Relaxed structures: P6/mmm YSi2(10-10) on Pm-3m RuAl(110)

3 cells of YSi2(10-10) on 4 of RuAl(110), with [1-210] along [1-10]; the film is strained by +3.6% and −0.1% in the plane and −2.1% along its normal. The learned potential PET-MAD placed the film on the substrate, for up to three pairs of terminations. DFT then relaxed up to 6 Å on each side of the interface, with the rest of the substrate held and the rest of the film rigid, and the same atoms of each slab alone.

The strained slab of P6/mmm YSi2(10-10) alone (24 Si and 12 Y atoms), relaxed in r2SCAN+rVV10:
36
Lattice="0 4.2124 0 -11.9146 0 0 0 0 25.6" pbc="T T F"
Si -11.422 0 6.593
Si -7.451 0 6.593
Si -3.479 0 6.593
Y -9.436 2.106 7.668
Y -5.465 2.106 7.668
Y -1.493 2.106 7.668
Si -11.422 4.212 8.86
Si -7.451 4.212 8.861
Si -3.479 4.212 8.861
Si -11.422 2.106 9.951
Si -7.45 2.106 9.951
Si -3.479 2.106 9.951
Y -9.436 0 11.142
Y -5.465 4.212 11.142
Y -1.493 4.212 11.142
Si -11.421 2.106 12.251
Si -7.45 2.106 12.251
Si -3.478 2.106 12.251
Si -11.422 0 13.356
Si -7.45 0 13.356
Si -3.479 0 13.356
Y -9.438 2.105 14.48
Y -5.466 2.105 14.48
Y -1.495 2.105 14.48
Si -11.42 4.207 15.674
Si -7.449 4.207 15.674
Si -3.477 4.207 15.674
Si -11.422 2.102 16.818
Si -7.45 2.102 16.818
Si -3.479 2.102 16.818
Y -9.437 0 18.034
Y -5.466 0 18.034
Y -1.494 0 18.034
Si -11.423 2.105 19.094
Si -7.452 2.105 19.094
Si -3.48 2.105 19.094
